Relaxed structures from a DFT study of a regular Ga-O bond near the interface of Al2O3 on GaN(0001)

They can include metastable forms and reference structures, such as a clean host or a free molecule. Learned potentials proposed many of the starting structures, and made any amorphous part.

A reaction's end (Al52Ga75H6N75O79), relaxed in r2SCAN:
287
Lattice="11.4785 0 0 -0.4415 11.47 0 -0.3313 -0.3754 23.6772" pbc="T T T"
N 7.862 5.5 0.038
N 0.792 10.091 0.035
N 8.741 2.459 0.11
N 2.526 4.008 0.081
N 10.955 4.788 0.121
N 6.963 8.556 0.15
N 6.539 0.175 0.229
N 0.337 1.69 0.188
N 4.748 6.267 0.166
N 3.905 9.369 0.189
N 1.685 7.065 0.25
N 10.045 7.835 0.292
N 9.154 10.89 0.284
Ga 5.16 1.486 0.671
Ga 2.158 2.197 0.701
Ga 7.356 3.74 0.673
Ga 2.544 10.63 0.743
Ga 10.476 3.011 0.767
Ga 4.313 4.472 0.751
Ga 1.224 5.246 0.801
Ga 9.578 6.005 0.802
Ga 6.556 6.752 0.77
Ga 3.482 7.576 0.817
Ga 0.343 8.36 0.832
Ga 5.67 9.831 0.825
Ga 10.966 11.339 0.796
Ga 8.3 0.735 0.85
Ga 8.684 9.085 0.886
N 5.187 1.444 2.661
N 2.114 2.204 2.671
N 10.505 2.974 2.719
N 7.398 3.731 2.671
N 4.309 4.492 2.712
N 1.23 5.266 2.742
N 6.532 6.789 2.73
N 2.542 10.625 2.707
N 10.956 11.377 2.738
N 8.29 0.694 2.776
N 9.615 6.017 2.752
N 3.439 7.565 2.754
N 0.357 8.333 2.767
N 8.725 9.093 2.807
N 5.65 9.857 2.761
Ga 3.434 0.938 3.341
Ga 5.643 3.217 3.33
Ga 6.51 0.188 3.366
Ga 0.356 1.699 3.358
Ga 8.73 2.487 3.368
Ga 2.55 3.978 3.359
Ga 10.945 4.751 3.386
Ga 7.843 5.5 3.357
Ga 4.764 6.275 3.357
Ga 1.675 7.046 3.394
Ga 10.061 7.804 3.389
Ga 6.958 8.57 3.404
Ga 3.87 9.36 3.37
Ga 0.797 10.114 3.401
Ga 9.182 10.886 3.397
N 6.522 0.181 5.314
N 3.427 0.935 5.3
N 0.351 1.692 5.316
N 8.745 2.469 5.323
N 5.647 3.223 5.29
N 2.542 3.982 5.317
N 10.947 4.747 5.34
N 7.853 5.515 5.308
N 4.762 6.29 5.31
N 1.667 7.041 5.342
N 10.067 7.806 5.339
N 6.97 8.587 5.345
N 3.869 9.356 5.321
N 0.787 10.105 5.345
N 9.19 10.881 5.344
Ga 5.189 1.446 5.945
Ga 7.411 3.736 5.948
Ga 4.318 4.497 5.922
Ga 6.535 6.793 5.946
Ga -0.083 -0.085 5.993
Ga 8.293 0.68 5.958
Ga 2.107 2.2 5.972
Ga 10.513 2.961 5.978
Ga 1.229 5.259 5.988
Ga 9.615 6.022 5.963
Ga 3.435 7.566 5.952
Ga 0.348 8.32 5.989
Ga 8.75 9.091 5.971
Ga 5.637 9.868 5.956
Ga 2.548 10.629 5.974
N -0.067 -0.097 7.95
N 8.299 0.667 7.909
N 5.179 1.447 7.89
N 2.101 2.199 7.933
N 10.525 2.948 7.939
N 7.421 3.737 7.897
N 4.317 4.506 7.865
N 9.613 6.019 7.912
N 6.549 6.809 7.888
N 3.431 7.572 7.902
N 0.352 8.311 7.943
N 8.77 9.089 7.919
N 5.635 9.877 7.903
N 2.537 10.628 7.923
N 1.223 5.259 7.961
Ga 6.518 0.2 8.546
Ga 8.743 2.449 8.538
Ga 5.642 3.231 8.496
Ga 2.577 3.975 8.542
Ga 4.777 6.295 8.478
Ga 6.983 8.611 8.508
Ga 3.866 9.363 8.54
Ga 3.427 0.931 8.582
Ga 0.356 1.668 8.631
Ga 10.908 4.746 8.576
Ga 7.849 5.524 8.555
Ga 1.681 7.055 8.578
Ga 10.068 7.785 8.582
Ga 0.797 10.082 8.617
Ga 9.199 10.878 8.574
N 5.642 3.25 10.42
N 4.795 6.312 10.397
N 6.994 8.659 10.438
N 6.498 0.244 10.49
N 3.405 0.929 10.536
N 8.746 2.449 10.475
N 2.607 3.974 10.505
N 10.88 4.742 10.549
N 7.824 5.528 10.517
N 10.069 7.751 10.535
N 3.855 9.376 10.485
N 9.224 10.885 10.52
N 0.355 1.638 10.63
N 1.703 7.032 10.568
N 0.81 10.018 10.585
Ga 7.4 3.716 11.047
Ga 1.228 5.214 10.999
Ga 5.643 9.918 11.043
Ga 10.479 2.928 11.139
Ga 4.389 4.551 11.058
Ga 6.522 6.863 11.068
Ga 3.506 7.578 11.07
Ga 8.774 9.109 11.086
Ga 8.287 0.666 11.173
Ga 5.161 1.516 11.154
Ga 2.133 2.216 11.217
Ga 2.545 10.622 11.218
Ga 9.542 6.018 11.277
Ga 0.332 8.236 11.256
Ga -0.505 11.273 11.293
H 8.318 0.611 12.706
O 1.087 5.035 12.827
O 6.623 7.378 12.831
O 4.841 1.909 12.931
O 7.326 3.373 12.873
O 4.789 4.752 12.902
O 3.977 7.455 12.854
O 9.067 8.986 12.919
O 5.365 9.987 12.861
O 1.84 2.472 13.06
O 10.39 3.008 13.076
O 9.043 6.126 13.136
O -0.234 10.719 13.09
O 2.582 10.912 13.103
O 0.133 7.829 13.154
Al 5.614 3.294 13.733
Al 8.171 7.675 13.666
Al 0.494 3.605 13.79
H 2.545 8.415 13.762
Al 5.344 8.369 13.799
Al 8.728 2.907 13.883
Al 4.056 6.031 13.917
Al 0.832 6.384 13.931
Al 4.213 10.897 13.911
H 1.986 8.7 14.14
Al 10.553 9.232 14.062
Al 1.124 11.206 14.312
Al 2.809 2.442 14.568
O 2.44 6.158 14.74
O 8.629 1.339 14.753
O -0.297 5.239 14.82
Al 9.339 5.733 14.917
O 6.977 8.611 14.854
O 5.5 0.494 15.021
O 4.114 3.615 14.995
O 4.325 9.434 14.969
O 0.374 0.848 15.136
O 5.092 6.843 15.065
O 9.631 7.63 15.105
O 6.638 2.987 15.232
O 8.976 4.013 15.19
O 9.424 10.26 15.215
O 2.985 0.796 15.269
O 0.663 9.71 15.266
Al 10.118 0.517 15.369
O 1.332 3.191 15.377
Al 7 1.185 15.597
O 7.535 5.94 15.667
Al 7.949 9.646 15.948
Al 6.504 7.315 16.132
Al 7.459 4.223 16.295
Al 4.467 0.857 16.507
Al 2.432 6.504 16.483
Al 0.602 1.983 16.636
Al -0.148 5.061 16.622
Al 4.078 9.17 16.65
O 7.231 11.098 16.558
Al 4.346 3.981 16.727
O 2.578 8.242 16.8
O 10.308 1.43 16.857
O 0.759 6.495 16.878
Al 0.97 9.131 16.897
O 9.742 5.829 16.966
Al 9.614 7.613 17.019
O 7.965 8.279 17.092
O 6.129 1.449 17.215
O 3.805 2.394 17.293
O 5.321 8.056 17.348
O 5.922 4.534 17.376
O 3.234 5.237 17.412
O 10.766 8.898 17.443
O -0.036 3.554 17.516
O 3.961 10.76 17.455
O 8.498 3.825 17.779
Al 9.552 2.463 18.036
Al 7.131 0.377 18.082
O 1.484 1.391 18.108
O 1.553 9.863 18.482
Al 9.061 5.365 18.699
O 8.478 1.194 18.767
Al 3.314 2.34 18.988
O 9.691 7.227 19.011
Al 5.064 7.682 19.064
Al 10.256 9.301 19.123
Al 1.518 -0.011 19.207
Al 5.892 4.647 19.204
O 2.13 3.686 19.342
O 5.891 10.798 19.251
O -0.641 11.018 19.316
Al 0.304 3.469 19.389
Al 2.919 5.333 19.368
O 4.643 6.016 19.428
O 3.736 8.814 19.419
O 8.668 10.126 19.353
Al 4.075 10.657 19.354
O 10.554 2.198 19.513
O 10.703 4.962 19.462
O 1.664 6.651 19.456
O 3.385 0.615 19.596
Al 9.85 0.501 19.68
O 4.814 3.277 19.679
O 7.534 5.215 19.71
Al 1.934 8.453 19.657
Al -0.202 6.671 19.823
O 6.491 8.098 19.938
Al 7.099 9.694 19.867
O 0.108 8.508 20.085
O 1.573 -0.273 21.139
O 6.729 2.087 21.347
O 0.535 3.623 21.313
O 3.037 5.142 21.301
O 3.968 10.626 21.32
O 9.316 0.63 21.415
O 3.399 2.292 21.546
O 5.803 4.778 21.534
O 2.034 8.655 21.475
Al 5.24 2.945 21.561
O 8.959 3.86 21.582
O 10.783 6.323 21.564
O 7.23 9.764 21.637
Al 3.158 0.463 21.676
Al 7.601 5.136 21.652
O 8.018 6.926 21.727
O 4.824 7.648 21.744
O 10.017 9.266 21.74
Al 0.468 9.597 21.765
Al 8.346 2.135 21.898
Al 2.232 3.649 21.871
Al 10.606 4.522 21.914
Al 6.626 8.072 21.889
Al 4.473 5.901 21.98
Al 3.66 9.009 22.013
Al 9.625 7.529 22.145
Al 8.756 10.48 22.144
H -0.015 1.293 22.844
H 6.245 -0.229 22.886
H 1.35 6.716 22.907
N 3.092 0.515 23.649
N 5.259 2.868 23.648

A reaction's end (Al52Ga75H6N75O79), relaxed in r2SCAN:
287
Lattice="11.4785 0 0 -0.4415 11.47 0 -0.3313 -0.3754 23.6772" pbc="T T T"
N 7.861 5.495 0.039
N 0.792 10.086 0.03
N 8.743 2.455 0.109
N 2.529 4.008 0.076
N 10.953 4.785 0.122
N 6.962 8.551 0.146
N 6.542 0.173 0.221
N 0.338 1.688 0.181
N 4.747 6.263 0.16
N 1.685 7.063 0.248
N 3.903 9.365 0.183
N 10.042 7.831 0.298
N 9.151 10.884 0.285
Ga 5.162 1.482 0.67
Ga 2.16 2.196 0.694
Ga 7.361 3.736 0.678
Ga 4.314 4.47 0.75
Ga 2.544 10.628 0.738
Ga 8.301 0.733 0.85
Ga 10.478 3.008 0.766
Ga 1.225 5.245 0.797
Ga 9.578 6.002 0.805
Ga 6.555 6.749 0.77
Ga 3.484 7.573 0.815
Ga 0.343 8.357 0.831
Ga 5.671 9.83 0.816
Ga 10.966 11.338 0.789
Ga 8.682 9.08 0.889
N 5.199 1.452 2.655
N 2.124 2.212 2.659
N 10.512 2.981 2.713
N 7.409 3.738 2.673
N 4.321 4.498 2.706
N 1.239 5.271 2.737
N 6.544 6.795 2.727
N 3.451 7.569 2.748
N 2.553 10.633 2.699
N 10.964 11.385 2.73
N 8.298 0.702 2.773
N 9.623 6.023 2.75
N 0.366 8.339 2.763
N 8.734 9.097 2.806
N 5.664 9.864 2.751
Ga 3.445 0.95 3.331
Ga 0.367 1.711 3.348
Ga 5.654 3.225 3.332
Ga 6.52 0.194 3.364
Ga 8.74 2.494 3.369
Ga 2.563 3.985 3.351
Ga 10.953 4.758 3.382
Ga 7.854 5.509 3.362
Ga 4.778 6.279 3.355
Ga 1.687 7.052 3.387
Ga 10.071 7.811 3.387
Ga 6.968 8.576 3.404
Ga 3.886 9.367 3.357
Ga 0.808 10.123 3.391
Ga 9.189 10.892 3.388
N 6.538 0.195 5.311
N 3.448 0.962 5.285
N 0.37 1.72 5.301
N 8.762 2.485 5.323
N 5.666 3.242 5.29
N 2.566 3.996 5.304
N 10.96 4.764 5.331
N 7.876 5.533 5.312
N 4.788 6.3 5.304
N 1.691 7.054 5.331
N 10.086 7.821 5.334
N 6.992 8.601 5.345
N 3.897 9.371 5.302
N 0.807 10.126 5.332
N 9.2 10.893 5.331
Ga 5.21 1.465 5.942
Ga 7.43 3.756 5.95
Ga 4.334 4.514 5.928
Ga 3.465 7.583 5.932
Ga 2.581 10.651 5.94
Ga -0.074 -0.055 5.959
Ga 8.31 0.696 5.956
Ga 2.127 2.221 5.969
Ga 10.53 2.983 5.979
Ga 1.246 5.265 5.968
Ga 9.639 6.041 5.973
Ga 6.558 6.809 5.952
Ga 0.371 8.336 5.971
Ga 8.773 9.105 5.973
Ga 5.661 9.882 5.957
N -0.065 -0.045 7.899
N 8.322 0.689 7.907
N 5.21 1.475 7.886
N 2.125 2.228 7.932
N 10.543 2.983 7.94
N 7.445 3.768 7.896
N 4.335 4.533 7.874
N 1.243 5.26 7.923
N 9.651 6.05 7.928
N 6.583 6.834 7.895
N 3.478 7.596 7.873
N 0.396 8.341 7.921
N 8.809 9.108 7.925
N 5.671 9.895 7.904
N 2.592 10.666 7.876
Ga 6.542 0.221 8.545
Ga 8.761 2.475 8.532
Ga 5.666 3.259 8.497
Ga 4.81 6.322 8.487
Ga 1.73 7.045 8.51
Ga 7.022 8.635 8.522
Ga 3.894 9.386 8.526
Ga 0.831 10.159 8.506
Ga 3.456 0.962 8.572
Ga 0.376 1.699 8.621
Ga 2.59 4.007 8.563
Ga 10.947 4.774 8.593
Ga 7.885 5.552 8.564
Ga 10.121 7.817 8.591
Ga 9.227 10.903 8.568
N 5.67 3.281 10.419
N 4.839 6.345 10.409
N 1.777 6.998 10.449
N 0.851 10.183 10.417
N 6.524 0.264 10.49
N 3.438 0.975 10.524
N 8.757 2.478 10.467
N 2.618 4.016 10.539
N 7.875 5.565 10.527
N 7.056 8.689 10.458
N 3.883 9.404 10.471
N 9.254 10.912 10.52
N 0.372 1.679 10.62
N 10.922 4.769 10.574
N 10.188 7.803 10.574
Ga 0.539 8.376 11.034
Ga 5.673 9.937 11.049
Ga 5.19 1.543 11.149
Ga 10.488 2.953 11.127
Ga 7.423 3.752 11.056
Ga 4.414 4.58 11.054
Ga 1.25 5.266 11.102
Ga 6.566 6.894 11.079
Ga 3.522 7.605 11.067
Ga 8.85 9.135 11.116
Ga 8.311 0.693 11.162
Ga 2.151 2.247 11.213
Ga 2.566 10.664 11.184
Ga -0.03 -0.16 11.264
Ga 9.602 6.055 11.296
H 1.456 8.674 12.327
H 8.354 0.642 12.696
O 6.646 7.416 12.846
O 4.852 1.892 12.929
O 7.308 3.363 12.876
O 4.817 4.754 12.904
O 1.042 5.097 12.945
O 3.956 7.509 12.86
O 5.382 10.008 12.871
O 9.148 8.982 12.963
O 1.816 2.483 13.063
O 10.348 2.962 13.06
O 9.034 6.129 13.139
O -0.205 10.708 13.077
O 2.578 10.929 13.084
H 0.884 8.174 13.257
Al 5.598 3.28 13.739
Al 8.196 7.698 13.697
Al 0.431 3.576 13.789
Al 5.338 8.392 13.802
Al 8.698 2.864 13.872
Al 4.116 6.067 13.876
O 0.181 7.77 13.867
Al 4.193 10.889 13.894
Al 10.569 9.318 14.15
Al 1.58 -0.197 14.3
Al 0.843 6.207 14.381
Al 2.777 2.478 14.576
O 8.585 1.305 14.76
O 11.024 5.008 14.827
O 2.594 6.104 14.762
Al 9.245 5.673 14.914
O 6.967 8.641 14.882
O 4.234 9.411 14.944
O 5.456 0.457 15.044
O 4.105 3.59 15.008
O 5.133 6.87 15.043
O 0.319 0.904 15.083
O 8.863 3.963 15.201
O 9.471 7.547 15.168
O 2.94 0.835 15.27
O 6.575 2.946 15.254
O 0.726 9.852 15.322
O 9.436 10.256 15.287
Al 10.086 0.534 15.379
O 1.311 3.208 15.398
Al 6.954 1.16 15.61
O 7.497 5.898 15.772
Al 7.935 9.643 15.991
Al 6.499 7.321 16.145
Al 7.401 4.169 16.334
O 0.786 6.368 16.428
Al 4.419 0.844 16.514
Al 2.514 6.477 16.48
Al 0.591 1.961 16.637
Al -0.199 4.948 16.605
Al 4.041 9.155 16.635
O 7.209 11.096 16.575
Al 4.324 3.941 16.74
O 2.542 8.207 16.84
O 10.288 1.419 16.872
Al 0.984 9.189 16.901
O 9.773 5.792 17.04
Al 9.56 7.567 17.03
O 7.933 8.29 17.149
O 6.087 1.426 17.235
O 3.77 2.372 17.325
O 5.281 8.039 17.345
O 5.885 4.483 17.415
O 10.803 8.791 17.436
O 3.217 5.2 17.451
O 3.919 10.738 17.453
O -0.036 3.515 17.566
O 8.481 3.79 17.805
Al 7.099 0.364 18.098
O 1.449 1.342 18.094
Al 9.527 2.426 18.068
O 1.548 9.857 18.503
Al 9.044 5.324 18.727
O 8.456 1.16 18.789
Al 3.336 2.331 19.036
O 9.664 7.218 19.048
Al 5.046 7.666 19.066
Al 10.244 9.251 19.114
Al 1.497 -0.024 19.216
Al 5.874 4.633 19.234
O 5.866 10.762 19.247
O 8.659 10.094 19.342
O -0.656 10.973 19.305
Al 0.288 3.43 19.423
O 2.119 3.653 19.375
Al 2.894 5.312 19.371
O 4.619 6.003 19.442
O 1.606 6.625 19.358
O 3.714 8.787 19.424
Al 4.048 10.632 19.353
O 10.537 2.157 19.538
O 10.682 4.933 19.506
O 3.371 0.602 19.605
Al 1.912 8.429 19.646
Al 9.835 0.454 19.685
O 4.813 3.257 19.709
O 7.519 5.197 19.725
Al -0.237 6.653 19.85
O 6.479 8.07 19.933
Al 7.089 9.663 19.854
O 0.097 8.485 20.093
O 1.557 -0.287 21.141
O 0.521 3.595 21.331
O 3.003 5.156 21.297
O 3.948 10.607 21.315
O 9.305 0.604 21.418
O 6.726 2.068 21.354
O 3.39 2.283 21.546
O 5.79 4.768 21.537
O 2.022 8.62 21.467
Al 5.242 2.928 21.586
O 8.949 3.847 21.587
O 10.78 6.314 21.586
O 7.223 9.746 21.625
Al 3.147 0.45 21.677
Al 7.591 5.124 21.667
O 8.011 6.913 21.73
O 4.817 7.639 21.743
O 10.008 9.251 21.743
Al 0.458 9.579 21.765
Al 8.345 2.118 21.899
Al 2.223 3.642 21.868
Al 10.595 4.509 21.918
Al 6.619 8.059 21.888
Al 4.458 5.895 21.974
Al 3.647 8.992 22.008
Al 8.743 10.46 22.148
Al 9.614 7.52 22.155
H -0.016 1.293 22.837
H 6.249 -0.227 22.878
H 1.351 6.717 22.906
N 3.093 0.511 23.645
N 5.261 2.864 23.648

A reaction's end (Al52Ga75H6N75O79), relaxed in HSE06:
287
Lattice="11.4785 0 0 -0.4415 11.47 0 -0.3313 -0.3754 23.6772" pbc="T T T"
N 7.863 5.501 0.046
N 0.793 10.091 0.04
N 8.743 2.459 0.119
N 2.527 4.008 0.08
N 10.956 4.788 0.125
N 6.54 0.176 0.238
N 0.337 1.69 0.198
N 4.747 6.27 0.171
N 6.962 8.558 0.155
N 3.904 9.369 0.189
N 1.684 7.066 0.258
N 10.045 7.835 0.295
N 9.155 10.891 0.284
Ga 5.16 1.487 0.675
Ga 2.159 2.198 0.704
Ga 7.356 3.741 0.676
Ga 2.544 10.631 0.744
Ga 10.478 3.012 0.774
Ga 4.311 4.474 0.752
Ga 1.226 5.246 0.803
Ga 9.579 6.006 0.803
Ga 6.556 6.754 0.773
Ga 3.481 7.578 0.821
Ga 0.342 8.36 0.836
Ga 5.668 9.832 0.829
Ga 10.965 11.34 0.8
Ga 8.301 0.734 0.854
Ga 8.685 9.086 0.886
N 5.187 1.446 2.665
N 2.115 2.206 2.675
N 10.506 2.976 2.724
N 7.398 3.732 2.675
N 4.309 4.494 2.715
N 1.23 5.267 2.745
N 6.532 6.79 2.732
N 2.542 10.626 2.709
N 10.956 11.378 2.742
N 8.291 0.695 2.78
N 9.616 6.018 2.754
N 3.439 7.567 2.758
N 0.356 8.334 2.771
N 8.725 9.094 2.808
N 5.65 9.858 2.764
Ga 3.434 0.94 3.343
Ga 5.642 3.219 3.332
Ga 6.51 0.189 3.368
Ga 0.356 1.7 3.361
Ga 8.73 2.488 3.37
Ga 2.551 3.98 3.361
Ga 10.945 4.753 3.389
Ga 7.843 5.502 3.358
Ga 4.765 6.277 3.359
Ga 1.675 7.047 3.396
Ga 10.061 7.806 3.391
Ga 6.958 8.571 3.405
Ga 3.87 9.361 3.373
Ga 0.798 10.116 3.404
Ga 9.183 10.887 3.399
N 6.522 0.182 5.317
N 3.427 0.937 5.303
N 0.352 1.693 5.318
N 8.745 2.471 5.326
N 5.647 3.225 5.292
N 2.543 3.984 5.32
N 10.948 4.75 5.342
N 7.853 5.517 5.31
N 4.762 6.291 5.312
N 1.668 7.043 5.344
N 10.067 7.808 5.341
N 6.97 8.589 5.346
N 3.869 9.358 5.324
N 0.788 10.107 5.347
N 9.19 10.882 5.346
Ga 5.19 1.448 5.946
Ga 7.411 3.739 5.948
Ga 4.318 4.499 5.924
Ga 6.536 6.795 5.947
Ga -0.082 -0.083 5.995
Ga 8.293 0.682 5.959
Ga 2.108 2.202 5.974
Ga 10.514 2.963 5.979
Ga 1.229 5.261 5.99
Ga 9.615 6.024 5.964
Ga 3.436 7.568 5.953
Ga 0.349 8.322 5.989
Ga 8.75 9.092 5.972
Ga 5.638 9.87 5.957
Ga 2.548 10.63 5.976
N 8.3 0.67 7.91
N 5.18 1.45 7.892
N 2.101 2.201 7.935
N 10.526 2.952 7.939
N 7.42 3.74 7.896
N 4.317 4.509 7.867
N 9.613 6.021 7.913
N 6.549 6.812 7.889
N 3.432 7.574 7.904
N 0.352 8.314 7.944
N 8.77 9.091 7.921
N 5.636 9.88 7.904
N 2.538 10.63 7.925
N -0.067 -0.094 7.951
N 1.223 5.261 7.962
Ga 6.519 0.202 8.545
Ga 8.743 2.454 8.535
Ga 5.642 3.234 8.496
Ga 2.576 3.978 8.544
Ga 4.777 6.296 8.481
Ga 6.983 8.614 8.508
Ga 3.867 9.366 8.54
Ga 3.427 0.934 8.583
Ga 0.356 1.671 8.631
Ga 10.909 4.749 8.577
Ga 7.85 5.527 8.555
Ga 1.681 7.057 8.578
Ga 10.069 7.788 8.582
Ga 0.797 10.084 8.617
Ga 9.2 10.88 8.574
N 5.642 3.255 10.419
N 4.797 6.313 10.4
N 6.995 8.664 10.439
N 6.499 0.246 10.49
N 3.404 0.933 10.537
N 8.747 2.457 10.47
N 2.607 3.979 10.507
N 10.881 4.746 10.549
N 7.824 5.531 10.516
N 10.069 7.754 10.534
N 3.855 9.379 10.484
N 9.226 10.887 10.521
N 0.354 1.641 10.631
N 1.705 7.033 10.568
N 0.812 10.019 10.585
Ga 7.399 3.719 11.047
Ga 1.228 5.218 11.002
Ga 5.642 9.921 11.045
Ga 10.478 2.933 11.14
Ga 4.389 4.553 11.063
Ga 6.524 6.869 11.067
Ga 3.508 7.58 11.068
Ga 8.776 9.111 11.086
Ga 8.289 0.674 11.162
Ga 5.162 1.52 11.151
Ga 2.132 2.22 11.216
Ga 2.546 10.626 11.218
Ga 9.541 6.022 11.275
Ga 0.333 8.236 11.255
Ga -0.503 11.275 11.292
H 8.331 0.639 12.702
O 1.08 5.037 12.83
O 6.629 7.387 12.829
O 4.847 1.909 12.925
O 7.324 3.375 12.871
O 4.779 4.748 12.912
O 3.981 7.459 12.852
O 9.075 8.986 12.918
O 5.359 9.987 12.863
O 1.842 2.477 13.061
O 10.388 3.011 13.077
O 9.044 6.133 13.137
O -0.228 10.72 13.091
O 2.582 10.907 13.107
O 0.14 7.828 13.155
Al 5.61 3.287 13.736
Al 8.176 7.679 13.667
Al 0.493 3.605 13.79
H 2.554 8.404 13.778
Al 5.348 8.371 13.799
Al 8.722 2.908 13.885
Al 4.062 6.042 13.915
Al 0.833 6.383 13.937
Al 4.21 10.892 13.917
H 1.981 8.695 14.134
Al 10.559 9.235 14.06
Al 1.124 11.197 14.319
Al 2.804 2.434 14.571
O 2.447 6.157 14.739
O 8.633 1.339 14.753
O -0.297 5.24 14.823
Al 9.337 5.738 14.919
O 6.984 8.614 14.852
O 5.5 0.492 15.02
O 4.117 3.591 15.007
O 4.329 9.433 14.973
O 0.38 0.838 15.148
O 5.099 6.852 15.06
O 9.624 7.63 15.108
O 6.646 2.984 15.229
O 8.97 4.021 15.185
O 9.431 10.264 15.212
O 2.988 0.791 15.27
O 0.662 9.698 15.267
Al 10.122 0.52 15.371
O 1.327 3.183 15.374
Al 7.002 1.181 15.592
O 7.534 5.943 15.682
Al 7.961 9.643 15.94
Al 6.508 7.323 16.129
Al 7.461 4.223 16.296
Al 4.472 0.852 16.508
Al 2.437 6.497 16.483
O 7.24 11.095 16.547
Al 0.605 1.984 16.641
Al -0.148 5.065 16.623
Al 4.347 3.966 16.736
Al 4.08 9.165 16.652
O 10.312 1.445 16.85
O 2.582 8.235 16.802
O 0.762 6.499 16.865
Al 0.967 9.111 16.896
O 9.744 5.827 16.967
Al 9.609 7.609 17.023
O 7.965 8.285 17.09
O 6.135 1.437 17.208
O 3.81 2.381 17.309
O 5.922 4.519 17.382
O 3.235 5.229 17.413
O 5.322 8.052 17.351
O 10.763 8.891 17.447
O -0.021 3.562 17.519
O 3.964 10.755 17.458
O 8.503 3.825 17.779
Al 9.55 2.46 18.037
Al 7.136 0.363 18.071
O 1.478 1.394 18.12
O 1.545 9.854 18.48
Al 9.064 5.359 18.702
O 8.484 1.181 18.758
Al 3.318 2.338 19.004
O 9.69 7.216 19.009
Al 5.063 7.684 19.067
Al 10.264 9.305 19.125
Al 1.52 -0.015 19.207
Al 5.893 4.646 19.208
O 5.895 10.793 19.247
O -0.641 11.02 19.32
Al 0.306 3.466 19.387
O 2.134 3.684 19.356
Al 2.921 5.331 19.372
O 4.644 6.017 19.427
O 3.732 8.813 19.421
O 8.674 10.121 19.37
Al 4.076 10.653 19.354
O 10.548 2.2 19.511
O 10.704 4.959 19.465
O 1.662 6.649 19.457
O 3.383 0.608 19.597
Al 9.85 0.502 19.684
O 4.816 3.28 19.69
O 7.537 5.206 19.714
Al 1.93 8.451 19.659
Al -0.206 6.667 19.824
O 6.484 8.104 19.947
Al 7.102 9.694 19.874
O 0.103 8.503 20.089
O 1.575 -0.278 21.139
O 0.535 3.624 21.314
O 3.042 5.142 21.304
O 3.965 10.624 21.319
O 9.311 0.631 21.417
O 6.732 2.101 21.36
O 3.4 2.288 21.545
O 5.804 4.782 21.541
O 2.031 8.655 21.474
Al 5.242 2.951 21.571
O 8.961 3.861 21.593
O 10.777 6.321 21.564
O 7.233 9.762 21.642
Al 3.157 0.458 21.677
Al 7.602 5.134 21.658
O 8.015 6.925 21.733
O 4.822 7.648 21.75
O 10.022 9.264 21.748
Al 0.47 9.597 21.77
Al 8.345 2.139 21.91
Al 2.234 3.649 21.866
Al 10.607 4.521 21.917
Al 6.625 8.072 21.895
Al 4.474 5.901 21.986
Al 3.656 9.009 22.012
Al 9.623 7.528 22.148
Al 8.759 10.478 22.143
H 6.246 -0.231 22.896
H -0.016 1.295 22.856
H 1.348 6.718 22.918
N 3.092 0.516 23.653
N 5.258 2.87 23.657
